Relaxed surfaces of NiMg4Cu4O9 (C2/m)

Miller indices refer to the conventional cell with roughly a = 27.9 Å, b = 4.1 Å, c = 3.1 Å, beta = 93.2°. A slab's termination, or an adsorbate's site, needn't be the most stable one. Unless it was free, the lattice is the bulk crystal's, which may come from another functional.

A (80-1) slab (32 Cu, 32 Mg, 8 Ni and 72 O atoms), relaxed in r2SCAN:
144
Lattice="8.1385 0 0 -2.0336 18.0714 0 0 0 22.5625" pbc="T T F"
O 2.04 16.021 7.339
O 6.11 16.021 7.339
Cu 2.039 17.971 7.317
Cu 6.108 17.971 7.317
O 0.008 18.05 7.31
O 4.077 18.05 7.31
O 0.008 1.883 7.466
Cu 2.042 1.869 7.473
O 4.078 1.883 7.466
Cu 6.111 1.869 7.473
Mg 0.006 16.021 7.576
Mg 4.075 16.021 7.576
Cu 0.005 3.79 7.683
O 2.041 3.819 7.683
Cu 4.074 3.79 7.683
O 6.11 3.819 7.683
O 0.006 13.923 7.738
Mg 2.04 13.935 7.728
O 4.075 13.923 7.738
Mg 6.109 13.935 7.728
Cu 2.041 5.744 7.933
Cu 6.11 5.744 7.933
O 2.04 11.858 7.933
O 6.109 11.858 7.933
O 0.005 9.785 8.038
O 4.074 9.785 8.038
Ni 0.005 11.893 7.984
Ni 4.074 11.893 7.984
O 0.005 5.694 8.097
O 4.074 5.694 8.097
O 2.04 7.702 8.116
O 6.109 7.702 8.116
Mg 2.04 9.846 8.086
Mg 6.109 9.846 8.086
Mg 0.005 7.755 8.157
Mg 4.074 7.755 8.157
O 0.007 16.087 9.676
O 4.076 16.087 9.676
O 2.04 14.086 9.798
O 6.109 14.086 9.798
Mg 0.005 14.071 9.925
Mg 4.075 14.071 9.925
Cu 2.04 16.033 9.857
Cu 6.109 16.033 9.857
Mg 2.039 11.99 10.037
Mg 6.109 11.99 10.037
Cu 0.006 17.967 9.973
O 2.041 17.957 9.985
Cu 4.075 17.967 9.973
O 6.11 17.957 9.985
Cu 0.003 1.784 10.08
O 2.039 1.797 10.146
Cu 4.073 1.784 10.08
O 6.108 1.797 10.146
O 0.005 11.972 10.059
O 4.074 11.972 10.059
O 0.004 7.749 10.247
O 4.074 7.749 10.247
Ni 0.005 9.881 10.169
O 2.039 9.861 10.175
Ni 4.074 9.881 10.169
O 6.108 9.861 10.175
Cu 2.039 3.712 10.29
Cu 6.108 3.712 10.29
Mg 0.004 5.662 10.288
Mg 4.073 5.662 10.288
Mg 2.039 7.765 10.286
Mg 6.108 7.765 10.286
O 2.039 5.66 10.44
O 6.108 5.66 10.44
O 0.003 3.649 10.491
O 4.072 3.649 10.491
O 2.039 12.062 12.123
O 6.108 12.062 12.123
O 0.006 14.074 12.072
O 4.075 14.074 12.072
O 0.004 9.974 12.315
Mg 2.039 9.958 12.276
O 4.073 9.974 12.315
Mg 6.108 9.958 12.276
Mg 0.004 12.061 12.275
Mg 4.074 12.061 12.275
Cu 2.039 14.011 12.273
Cu 6.109 14.011 12.273
Ni 0.004 7.842 12.393
Ni 4.073 7.842 12.393
O 2.039 7.862 12.387
O 6.108 7.862 12.387
O 2.039 15.926 12.416
O 6.108 15.926 12.416
Mg 2.038 5.733 12.526
Mg 6.108 5.733 12.526
O 0.004 5.751 12.503
O 4.073 5.751 12.503
Cu 0.005 15.939 12.483
Cu 4.074 15.939 12.483
Mg 0.003 3.651 12.637
Mg 4.072 3.651 12.637
O 0.003 17.837 12.578
Cu 2.038 17.827 12.59
O 4.073 17.837 12.578
Cu 6.108 17.827 12.59
Cu 2.038 1.69 12.706
Cu 6.107 1.69 12.706
O 2.038 3.637 12.765
O 6.107 3.637 12.765
O 0.002 1.635 12.887
O 4.071 1.636 12.887
Mg 0.004 9.968 14.405
O 2.038 10.021 14.446
Mg 4.073 9.968 14.405
O 6.107 10.021 14.446
O 0.004 7.938 14.524
Mg 2.038 7.877 14.476
O 4.073 7.938 14.524
Mg 6.108 7.877 14.476
O 0.004 12.029 14.465
O 4.073 12.029 14.465
Ni 0.003 5.83 14.578
Ni 4.073 5.83 14.578
O 2.038 5.865 14.629
O 6.107 5.865 14.629
Cu 2.037 11.979 14.629
Cu 6.106 11.979 14.629
O 0.003 3.8 14.824
Mg 2.038 3.788 14.835
O 4.072 3.8 14.824
Mg 6.107 3.788 14.835
Cu 0.004 13.933 14.88
O 2.037 13.904 14.879
Cu 4.073 13.933 14.88
O 6.106 13.904 14.879
Mg 0.003 1.702 14.986
Mg 4.072 1.702 14.986
O 0 15.84 15.096
O 4.07 15.84 15.096
Cu 2.036 15.854 15.089
Cu 6.105 15.854 15.089
O 2.038 1.702 15.224
O 6.107 1.702 15.224
Cu 0.005 17.823 15.245
Cu 4.074 17.823 15.245
O 2.037 17.744 15.253
O 6.106 17.744 15.253

A (80-1) slab with OH added as an adsorbate (32 Cu, 1 H, 32 Mg, 8 Ni and 73 O atoms, net moment 1 μB), relaxed in r2SCAN with the first 72 atoms held:
146
Lattice="8.1385 0 0 -2.0336 18.0714 0 0 0 22.5625" pbc="T T F"
O 2.04 16.021 6.089
O 6.11 16.021 6.089
Cu 2.039 17.971 6.067
Cu 6.108 17.971 6.067
O 0.008 18.05 6.06
O 4.077 18.05 6.06
O 0.008 1.883 6.216
Cu 2.042 1.869 6.223
O 4.078 1.883 6.216
Cu 6.111 1.869 6.223
Mg 0.006 16.021 6.326
Mg 4.075 16.021 6.326
Cu 0.005 3.79 6.433
O 2.041 3.819 6.433
Cu 4.074 3.79 6.433
O 6.11 3.819 6.433
O 0.006 13.923 6.488
Mg 2.04 13.935 6.478
O 4.075 13.923 6.488
Mg 6.109 13.935 6.478
Cu 2.041 5.744 6.683
Cu 6.11 5.744 6.683
Ni 0.005 11.893 6.734
O 2.04 11.858 6.683
Ni 4.074 11.893 6.734
O 6.109 11.858 6.683
O 0.005 5.694 6.847
O 4.074 5.694 6.847
O 0.005 9.785 6.788
Mg 2.04 9.846 6.836
O 4.074 9.785 6.788
Mg 6.109 9.846 6.836
O 2.04 7.702 6.866
O 6.109 7.702 6.866
Mg 0.005 7.755 6.907
Mg 4.074 7.755 6.907
O 0.007 16.087 8.426
O 4.076 16.087 8.426
O 2.04 14.086 8.548
O 6.109 14.086 8.548
Cu 2.04 16.033 8.607
Cu 6.109 16.033 8.607
Mg 0.005 14.071 8.675
Mg 4.075 14.071 8.675
Cu 0.006 17.967 8.723
O 2.041 17.957 8.735
Cu 4.075 17.967 8.723
O 6.11 17.957 8.735
Cu 0.003 1.784 8.83
Cu 4.073 1.784 8.83
O 0.005 11.972 8.809
Mg 2.039 11.99 8.787
O 4.074 11.972 8.809
Mg 6.109 11.99 8.787
O 2.039 1.797 8.896
O 6.108 1.797 8.896
Ni 0.005 9.881 8.919
O 2.039 9.861 8.925
Ni 4.074 9.881 8.919
O 6.108 9.861 8.925
Cu 2.039 3.712 9.04
Cu 6.108 3.712 9.04
Mg 0.004 5.662 9.038
Mg 4.073 5.662 9.038
O 0.004 7.749 8.997
O 4.074 7.749 8.997
Mg 2.039 7.765 9.036
Mg 6.108 7.765 9.036
O 0.003 3.649 9.241
O 4.072 3.649 9.241
O 2.039 5.66 9.19
O 6.108 5.66 9.19
O 0.006 14.07 10.822
O 4.075 14.07 10.822
O 2.039 12.061 10.874
O 6.109 12.061 10.874
Mg 2.038 9.953 11.03
Mg 6.109 9.953 11.03
Mg 0.004 12.057 11.028
Mg 4.074 12.058 11.026
Cu 2.039 14.008 11.027
Cu 6.109 14.008 11.028
Ni 0.004 7.841 11.141
Ni 4.073 7.849 11.143
O 2.037 7.862 11.13
O 6.11 7.862 11.13
O 0.004 9.974 11.067
O 4.073 9.977 11.062
O 0.004 5.746 11.234
Cu 0.005 15.935 11.232
O 2.039 15.925 11.161
Cu 4.074 15.935 11.232
O 6.108 15.924 11.164
Mg 2.033 5.737 11.273
Mg 6.113 5.737 11.273
O 0.005 17.833 11.34
Cu 2.038 17.824 11.348
O 4.071 17.833 11.34
Cu 6.108 17.823 11.346
Cu 2.036 1.685 11.448
Cu 6.108 1.685 11.448
Mg 0.003 3.649 11.38
Mg 4.072 3.647 11.393
O 4.073 5.744 11.379
O 2.038 3.627 11.499
O 6.106 3.627 11.499
O 0.002 1.632 11.633
O 4.071 1.635 11.642
Mg 2.04 7.863 13.247
O 4.073 7.921 13.209
Mg 6.106 7.863 13.248
Mg 0.004 9.959 13.16
O 2.041 10.012 13.2
Mg 4.073 9.963 13.156
O 6.105 10.012 13.2
O 0.004 12.024 13.218
O 4.073 12.026 13.215
Ni 0.004 5.831 13.309
O 2.019 5.853 13.316
O 6.127 5.853 13.316
O 0.004 7.929 13.269
Ni 4.072 5.854 13.4
Cu 2.037 11.973 13.385
Cu 6.106 11.973 13.385
O 0.003 3.8 13.557
Mg 2.028 3.798 13.571
O 4.071 3.829 13.553
Mg 6.115 3.799 13.571
Cu 0.003 13.929 13.632
O 2.036 13.903 13.63
Cu 4.073 13.93 13.632
O 6.106 13.904 13.63
Mg 0.002 1.707 13.734
Mg 4.072 1.692 13.734
O 0 15.839 13.846
O 4.071 15.84 13.846
Cu 2.036 15.85 13.842
Cu 6.105 15.854 13.841
O 2.043 1.712 13.974
O 6.101 1.712 13.973
O 2.037 17.742 14.001
O 6.106 17.748 13.997
Cu 0.004 17.825 13.994
Cu 4.074 17.825 13.994
O 4.072 6.06 15.186
H 4.067 5.16 15.537

A (80-1) slab with OH added as an adsorbate (32 Cu, 1 H, 32 Mg, 8 Ni and 73 O atoms, net moment 1 μB), relaxed in r2SCAN with the first 72 atoms held:
146
Lattice="8.1385 0 0 -2.0336 18.0714 0 0 0 22.5625" pbc="T T F"
O 2.04 16.021 6.089
O 6.11 16.021 6.089
Cu 2.039 17.971 6.067
Cu 6.108 17.971 6.067
O 0.008 18.05 6.06
O 4.077 18.05 6.06
O 0.008 1.883 6.216
Cu 2.042 1.869 6.223
O 4.078 1.883 6.216
Cu 6.111 1.869 6.223
Mg 0.006 16.021 6.326
Mg 4.075 16.021 6.326
Cu 0.005 3.79 6.433
O 2.041 3.819 6.433
Cu 4.074 3.79 6.433
O 6.11 3.819 6.433
O 0.006 13.923 6.488
Mg 2.04 13.935 6.478
O 4.075 13.923 6.488
Mg 6.109 13.935 6.478
Cu 2.041 5.744 6.683
Cu 6.11 5.744 6.683
Ni 0.005 11.893 6.734
O 2.04 11.858 6.683
Ni 4.074 11.893 6.734
O 6.109 11.858 6.683
O 0.005 5.694 6.847
O 4.074 5.694 6.847
O 0.005 9.785 6.788
Mg 2.04 9.846 6.836
O 4.074 9.785 6.788
Mg 6.109 9.846 6.836
O 2.04 7.702 6.866
O 6.109 7.702 6.866
Mg 0.005 7.755 6.907
Mg 4.074 7.755 6.907
O 0.007 16.087 8.426
O 4.076 16.087 8.426
O 2.04 14.086 8.548
O 6.109 14.086 8.548
Cu 2.04 16.033 8.607
Cu 6.109 16.033 8.607
Mg 0.005 14.071 8.675
Mg 4.075 14.071 8.675
Cu 0.006 17.967 8.723
O 2.041 17.957 8.735
Cu 4.075 17.967 8.723
O 6.11 17.957 8.735
Cu 0.003 1.784 8.83
Cu 4.073 1.784 8.83
O 0.005 11.972 8.809
Mg 2.039 11.99 8.787
O 4.074 11.972 8.809
Mg 6.109 11.99 8.787
O 2.039 1.797 8.896
O 6.108 1.797 8.896
Ni 0.005 9.881 8.919
O 2.039 9.861 8.925
Ni 4.074 9.881 8.919
O 6.108 9.861 8.925
Cu 2.039 3.712 9.04
Cu 6.108 3.712 9.04
Mg 0.004 5.662 9.038
Mg 4.073 5.662 9.038
O 0.004 7.749 8.997
O 4.074 7.749 8.997
Mg 2.039 7.765 9.036
Mg 6.108 7.765 9.036
O 0.003 3.649 9.241
O 4.072 3.649 9.241
O 2.039 5.66 9.19
O 6.108 5.66 9.19
O 0.003 14.065 10.834
O 4.07 14.075 10.82
O 2.032 12.061 10.884
O 6.102 12.075 10.864
Mg 6.126 9.94 11.046
O 0.006 9.954 11.004
Mg 4.069 12.05 11.025
Cu 2.033 14.006 11.035
Cu 6.107 14.011 11.02
O 2.022 7.849 11.119
Ni 0.002 7.856 11.105
O 6.149 7.851 11.1
Mg 2.001 9.962 11.051
O 4.047 9.955 11.059
Mg -0.006 12.024 11.07
O 0.011 5.723 11.231
Ni 4.105 7.855 11.161
Cu 0.003 15.934 11.24
O 2.036 15.93 11.152
Cu 4.071 15.939 11.231
O 6.106 15.932 11.157
Mg 2.042 5.732 11.259
O 4.081 5.761 11.274
Mg 6.119 5.783 11.293
O 0.003 17.84 11.341
Cu 2.039 17.83 11.35
O 4.074 17.842 11.345
Cu 6.108 17.832 11.347
Mg 0.003 3.652 11.365
Mg 4.083 3.66 11.384
Cu 2.043 1.693 11.455
Cu 6.107 1.697 11.462
O 2.046 3.641 11.52
O 6.11 3.649 11.532
O 0.003 1.648 11.653
O 4.075 1.645 11.65
O 0.041 7.803 13.037
O 6.064 10.075 13.069
Mg 2.061 7.894 13.197
O 2.003 9.982 13.247
Mg 4.067 9.969 13.153
O 4.038 12.034 13.205
Ni 0.015 5.84 13.288
Ni 4.094 5.848 13.326
O 4.097 7.915 13.287
O -0.009 12.015 13.263
O 1.995 5.871 13.375
O 6.182 5.885 13.422
Cu 2.011 11.96 13.39
Cu 6.084 11.984 13.356
Mg 2.049 3.793 13.583
O 4.079 3.837 13.585
Mg 6.111 3.798 13.594
O 0.012 3.875 13.573
Mg 6.169 7.963 13.598
Mg -0.083 9.924 13.584
O 2.019 13.906 13.626
Cu 4.054 13.932 13.63
O 6.09 13.91 13.638
Mg 0.005 1.695 13.74
Mg 4.075 1.711 13.745
Cu -0.012 13.925 13.653
O -0.003 15.846 13.838
O 4.056 15.847 13.843
Cu 2.027 15.856 13.839
Cu 6.096 15.853 13.839
O 2.032 1.725 13.984
O 6.116 1.726 13.987
O 6.104 17.748 14.003
Cu 0.002 17.828 13.997
O 2.031 17.756 14.003
Cu 4.072 17.829 13.997
O -1.005 8.961 15.134
H -0.617 8.566 15.915

A (80-1) slab with OH added as an adsorbate (32 Cu, 1 H, 32 Mg, 8 Ni and 73 O atoms, net moment 1 μB), relaxed in r2SCAN with the first 72 atoms held:
146
Lattice="8.1385 0 0 -2.0336 18.0714 0 0 0 22.5625" pbc="T T F"
O 2.04 16.021 6.089
O 6.11 16.021 6.089
Cu 2.039 17.971 6.067
Cu 6.108 17.971 6.067
O 0.008 18.05 6.06
O 4.077 18.05 6.06
O 0.008 1.883 6.216
Cu 2.042 1.869 6.223
O 4.078 1.883 6.216
Cu 6.111 1.869 6.223
Mg 0.006 16.021 6.326
Mg 4.075 16.021 6.326
Cu 0.005 3.79 6.433
O 2.041 3.819 6.433
Cu 4.074 3.79 6.433
O 6.11 3.819 6.433
O 0.006 13.923 6.488
Mg 2.04 13.935 6.478
O 4.075 13.923 6.488
Mg 6.109 13.935 6.478
Cu 2.041 5.744 6.683
Cu 6.11 5.744 6.683
Ni 0.005 11.893 6.734
O 2.04 11.858 6.683
Ni 4.074 11.893 6.734
O 6.109 11.858 6.683
O 0.005 5.694 6.847
O 4.074 5.694 6.847
O 0.005 9.785 6.788
Mg 2.04 9.846 6.836
O 4.074 9.785 6.788
Mg 6.109 9.846 6.836
O 2.04 7.702 6.866
O 6.109 7.702 6.866
Mg 0.005 7.755 6.907
Mg 4.074 7.755 6.907
O 0.007 16.087 8.426
O 4.076 16.087 8.426
O 2.04 14.086 8.548
O 6.109 14.086 8.548
Cu 2.04 16.033 8.607
Cu 6.109 16.033 8.607
Mg 0.005 14.071 8.675
Mg 4.075 14.071 8.675
Cu 0.006 17.967 8.723
O 2.041 17.957 8.735
Cu 4.075 17.967 8.723
O 6.11 17.957 8.735
Cu 0.003 1.784 8.83
Cu 4.073 1.784 8.83
O 0.005 11.972 8.809
Mg 2.039 11.99 8.787
O 4.074 11.972 8.809
Mg 6.109 11.99 8.787
O 2.039 1.797 8.896
O 6.108 1.797 8.896
Ni 0.005 9.881 8.919
O 2.039 9.861 8.925
Ni 4.074 9.881 8.919
O 6.108 9.861 8.925
Cu 2.039 3.712 9.04
Cu 6.108 3.712 9.04
Mg 0.004 5.662 9.038
Mg 4.073 5.662 9.038
O 0.004 7.749 8.997
O 4.074 7.749 8.997
Mg 2.039 7.765 9.036
Mg 6.108 7.765 9.036
O 0.003 3.649 9.241
O 4.072 3.649 9.241
O 2.039 5.66 9.19
O 6.108 5.66 9.19
O 0.011 14.071 10.819
O 4.078 14.064 10.831
O 2.049 12.054 10.88
O 6.111 12.067 10.862
O 4.072 9.924 11.001
Mg 6.099 9.948 11.043
Mg 2.066 9.967 11.045
Mg 0.009 12.054 11.02
Cu 2.046 14.005 11.031
Cu 6.11 14.01 11.018
Ni -0.027 7.852 11.15
O 2.062 7.854 11.103
Ni 4.072 7.851 11.066
O 6.061 7.855 11.093
O 0.027 9.954 11.052
Mg 4.083 12.033 11.061
O 4.066 5.765 11.205
Cu 0.007 15.937 11.231
O 2.042 15.926 11.156
Cu 4.076 15.934 11.238
O 6.11 15.928 11.158
Mg 2.028 5.726 11.264
O -0.002 5.769 11.256
Mg 6.106 5.771 11.295
O 0.004 17.839 11.333
Cu 2.04 17.827 11.341
O 4.074 17.838 11.332
Cu 6.107 17.829 11.342
Mg 4.074 3.646 11.373
Mg -0.006 3.658 11.388
Cu 2.035 1.693 11.453
Cu 6.107 1.695 11.458
O 2.035 3.646 11.511
O 6.102 3.652 11.519
O -0.001 1.643 11.636
O 4.071 1.639 11.633
O 4.049 7.881 12.891
Mg 0.01 9.977 13.149
O 6.151 10.078 13.076
Mg 2.008 7.892 13.181
O 2.067 9.987 13.229
O 0.037 12.035 13.199
O 4.084 12.013 13.242
Ni 4.068 5.826 13.275
Ni -0.013 5.85 13.329
O -0.019 7.939 13.262
O 2.043 5.884 13.366
O 6.081 5.887 13.403
Cu 2.06 11.965 13.383
Cu 6.128 11.989 13.352
Mg 6.057 7.945 13.53
Mg 4.148 9.93 13.515
O -0.001 3.819 13.571
Mg 2.032 3.795 13.58
O 4.066 3.816 13.561
Mg 6.103 3.799 13.588
Cu 0.021 13.933 13.626
O 2.055 13.904 13.624
Cu 4.087 13.925 13.644
O 6.12 13.91 13.634
Mg 0.002 1.708 13.735
Mg 4.071 1.705 13.731
O 0.013 15.844 13.839
O 4.076 15.842 13.836
Cu 2.046 15.854 13.835
Cu 6.115 15.855 13.835
O 2.038 1.713 13.968
O 6.105 1.714 13.971
O 2.041 17.749 13.993
O 6.11 17.749 13.993
Cu 0.009 17.827 13.988
Cu 4.078 17.826 13.99
O 4.955 8.834 15.041
H 4.596 8.458 15.843

A (80-1) slab with OH added as an adsorbate (32 Cu, 1 H, 32 Mg, 8 Ni and 73 O atoms, net moment 0.3 μB), relaxed in r2SCAN with the first 72 atoms held:
146
Lattice="8.1385 0 0 -2.0336 18.0714 0 0 0 22.5625" pbc="T T F"
O 2.04 16.021 6.089
O 6.11 16.021 6.089
Cu 2.039 17.971 6.067
Cu 6.108 17.971 6.067
O 0.008 18.05 6.06
O 4.077 18.05 6.06
O 0.008 1.883 6.216
Cu 2.042 1.869 6.223
O 4.078 1.883 6.216
Cu 6.111 1.869 6.223
Mg 0.006 16.021 6.326
Mg 4.075 16.021 6.326
Cu 0.005 3.79 6.433
O 2.041 3.819 6.433
Cu 4.074 3.79 6.433
O 6.11 3.819 6.433
O 0.006 13.923 6.488
Mg 2.04 13.935 6.478
O 4.075 13.923 6.488
Mg 6.109 13.935 6.478
Cu 2.041 5.744 6.683
Cu 6.11 5.744 6.683
Ni 0.005 11.893 6.734
O 2.04 11.858 6.683
Ni 4.074 11.893 6.734
O 6.109 11.858 6.683
O 0.005 5.694 6.847
O 4.074 5.694 6.847
O 0.005 9.785 6.788
Mg 2.04 9.846 6.836
O 4.074 9.785 6.788
Mg 6.109 9.846 6.836
O 2.04 7.702 6.866
O 6.109 7.702 6.866
Mg 0.005 7.755 6.907
Mg 4.074 7.755 6.907
O 0.007 16.087 8.426
O 4.076 16.087 8.426
O 2.04 14.086 8.548
O 6.109 14.086 8.548
Cu 2.04 16.033 8.607
Cu 6.109 16.033 8.607
Mg 0.005 14.071 8.675
Mg 4.075 14.071 8.675
Cu 0.006 17.967 8.723
O 2.041 17.957 8.735
Cu 4.075 17.967 8.723
O 6.11 17.957 8.735
Cu 0.003 1.784 8.83
Cu 4.073 1.784 8.83
O 0.005 11.972 8.809
Mg 2.039 11.99 8.787
O 4.074 11.972 8.809
Mg 6.109 11.99 8.787
O 2.039 1.797 8.896
O 6.108 1.797 8.896
Ni 0.005 9.881 8.919
O 2.039 9.861 8.925
Ni 4.074 9.881 8.919
O 6.108 9.861 8.925
Cu 2.039 3.712 9.04
Cu 6.108 3.712 9.04
Mg 0.004 5.662 9.038
Mg 4.073 5.662 9.038
O 0.004 7.749 8.997
O 4.074 7.749 8.997
Mg 2.039 7.765 9.036
Mg 6.108 7.765 9.036
O 0.003 3.649 9.241
O 4.072 3.649 9.241
O 2.039 5.66 9.19
O 6.108 5.66 9.19
O 2.069 12.067 10.841
O 6.113 12.07 10.845
O 0.006 14.083 10.794
O 4.092 14.075 10.822
O -0.002 9.96 11.032
Mg 0.006 12.042 11.04
Mg 4.101 12.051 11.038
Cu 2.044 14.004 11.036
Cu 6.12 13.992 11.04
Ni 4.067 7.843 11.134
O 6.098 7.846 11.134
O 2.032 7.852 11.139
Mg 2.004 9.963 11.051
O 4.056 9.958 11.055
Mg 6.122 9.979 11.068
O 2.046 15.939 11.054
Ni -0.006 7.88 11.167
Cu 0.01 15.937 11.211
Cu 4.083 15.935 11.218
O 6.116 15.918 11.161
O 0 5.747 11.272
Mg 2.032 5.747 11.27
O 4.068 5.74 11.253
Mg 6.106 5.748 11.269
O 4.075 17.836 11.343
Mg 0.002 3.658 11.389
Mg 4.072 3.657 11.377
O 0.011 17.836 11.351
Cu 2.043 17.826 11.355
Cu 6.112 17.816 11.386
Cu 2.038 1.689 11.456
Cu 6.111 1.689 11.454
O 2.037 3.636 11.518
O 6.106 3.636 11.519
O 0.004 1.637 11.646
O 4.075 1.643 11.65
O 0.225 12.108 13.047
Mg 4.044 9.939 13.131
Mg 1.999 7.905 13.225
Mg 6.105 7.9 13.229
O 6.028 9.947 13.152
O 2.037 9.993 13.224
O 4.086 12.023 13.212
Ni -0.005 5.847 13.332
Ni 4.062 5.843 13.327
O -0.013 7.916 13.303
O 4.048 7.853 13.258
Cu 2.098 11.993 13.318
O 2.082 5.864 13.381
O 6.045 5.865 13.381
Mg -0.061 10.101 13.513
O 2.106 13.965 13.515
O 0.002 3.823 13.582
Mg 2.032 3.789 13.583
Mg 6.11 3.79 13.584
O 4.071 3.859 13.571
Cu 0.012 13.904 13.571
Cu 4.129 13.93 13.615
Mg 0.008 1.701 13.743
Mg 4.077 1.691 13.74
O 6.134 13.849 13.814
Cu 5.968 11.794 13.938
O 0.013 15.822 13.858
O 4.108 15.845 13.862
Cu 6.13 15.811 13.93
Cu 2.062 15.853 13.85
O 2.047 1.711 13.971
O 6.108 1.714 13.976
O 2.051 17.745 13.992
O 6.12 17.731 13.974
Cu 0.016 17.81 13.978
Cu 4.091 17.817 13.984
O -0.937 10.979 15.192
H -0.443 11.63 15.697

A (80-1) slab with OH added as an adsorbate (32 Cu, 1 H, 32 Mg, 8 Ni and 73 O atoms), relaxed in r2SCAN with the first 72 atoms held:
146
Lattice="8.1385 0 0 -2.0336 18.0714 0 0 0 22.5625" pbc="T T F"
O 2.04 16.021 6.089
O 6.11 16.021 6.089
Cu 2.039 17.971 6.067
Cu 6.108 17.971 6.067
O 0.008 18.05 6.06
O 4.077 18.05 6.06
O 0.008 1.883 6.216
Cu 2.042 1.869 6.223
O 4.078 1.883 6.216
Cu 6.111 1.869 6.223
Mg 0.006 16.021 6.326
Mg 4.075 16.021 6.326
Cu 0.005 3.79 6.433
O 2.041 3.819 6.433
Cu 4.074 3.79 6.433
O 6.11 3.819 6.433
O 0.006 13.923 6.488
Mg 2.04 13.935 6.478
O 4.075 13.923 6.488
Mg 6.109 13.935 6.478
Cu 2.041 5.744 6.683
Cu 6.11 5.744 6.683
Ni 0.005 11.893 6.734
O 2.04 11.858 6.683
Ni 4.074 11.893 6.734
O 6.109 11.858 6.683
O 0.005 5.694 6.847
O 4.074 5.694 6.847
O 0.005 9.785 6.788
Mg 2.04 9.846 6.836
O 4.074 9.785 6.788
Mg 6.109 9.846 6.836
O 2.04 7.702 6.866
O 6.109 7.702 6.866
Mg 0.005 7.755 6.907
Mg 4.074 7.755 6.907
O 0.007 16.087 8.426
O 4.076 16.087 8.426
O 2.04 14.086 8.548
O 6.109 14.086 8.548
Cu 2.04 16.033 8.607
Cu 6.109 16.033 8.607
Mg 0.005 14.071 8.675
Mg 4.075 14.071 8.675
Cu 0.006 17.967 8.723
O 2.041 17.957 8.735
Cu 4.075 17.967 8.723
O 6.11 17.957 8.735
Cu 0.003 1.784 8.83
Cu 4.073 1.784 8.83
O 0.005 11.972 8.809
Mg 2.039 11.99 8.787
O 4.074 11.972 8.809
Mg 6.109 11.99 8.787
O 2.039 1.797 8.896
O 6.108 1.797 8.896
Ni 0.005 9.881 8.919
O 2.039 9.861 8.925
Ni 4.074 9.881 8.919
O 6.108 9.861 8.925
Cu 2.039 3.712 9.04
Cu 6.108 3.712 9.04
Mg 0.004 5.662 9.038
Mg 4.073 5.662 9.038
O 0.004 7.749 8.997
O 4.074 7.749 8.997
Mg 2.039 7.765 9.036
Mg 6.108 7.765 9.036
O 0.003 3.649 9.241
O 4.072 3.649 9.241
O 2.039 5.66 9.19
O 6.108 5.66 9.19
O 0 14.074 10.82
O 4.072 14.064 10.836
O 2.032 12.073 10.866
O 6.102 12.06 10.884
Mg 2.058 9.94 11.05
O 4.073 9.96 11.003
Mg 0 12.051 11.023
Cu 2.037 14.01 11.02
Cu 6.102 14.005 11.034
O 6.086 7.849 11.118
O 2.084 7.852 11.095
Ni 4.07 7.859 11.1
O -0.021 9.95 11.057
Mg 6.069 9.961 11.051
Mg 4.064 12.024 11.072
O 4.08 5.721 11.235
Ni 0.035 7.851 11.156
Cu 0.002 15.938 11.233
O 2.037 15.929 11.164
Cu 4.072 15.933 11.243
O 6.105 15.929 11.16
Mg 6.113 5.731 11.261
O 0.012 5.764 11.267
Mg 2.048 5.781 11.294
O 0.001 17.841 11.346
O 4.075 17.839 11.346
Mg 4.072 3.649 11.373
Mg 0.014 3.66 11.378
Cu 2.038 17.829 11.35
Cu 6.108 17.83 11.352
Cu 2.039 1.695 11.461
Cu 6.11 1.692 11.456
O 2.039 3.648 11.53
O 6.116 3.64 11.52
O 4.072 1.641 11.647
O 0.005 1.648 11.654
O 4.107 7.839 13.012
Mg -0.006 9.968 13.14
O 1.983 10.076 13.082
Mg 6.117 7.891 13.209
O 6.086 9.982 13.24
O -0.031 12.034 13.205
Ni 4.08 5.829 13.281
Ni 0.022 5.856 13.333
O 0.029 7.889 13.283
O 4.061 12.007 13.267
O 2.006 5.883 13.422
O 6.168 5.871 13.377
Cu 2.013 11.985 13.355
Cu 6.081 11.958 13.391
Mg 2.048 3.798 13.595
O 4.08 3.831 13.578
Mg 6.11 3.792 13.585
O 0.01 3.873 13.575
Mg 2.117 7.946 13.61
Mg 3.993 9.901 13.573
Cu -0.015 13.931 13.632
O 2.022 13.909 13.645
O 6.087 13.902 13.633
Mg 0.005 1.696 13.743
Mg 4.074 1.708 13.743
Cu 4.057 13.921 13.656
O -0.011 15.845 13.847
O 4.063 15.843 13.842
Cu 2.028 15.855 13.841
Cu 6.095 15.85 13.842
O 2.032 1.723 13.987
O 6.115 1.724 13.983
O 6.104 17.747 14.005
Cu 0.001 17.827 13.999
O 2.03 17.753 14.003
Cu 4.072 17.827 13.997
O 3.2 8.829 15.128
H 2.891 9.165 15.969
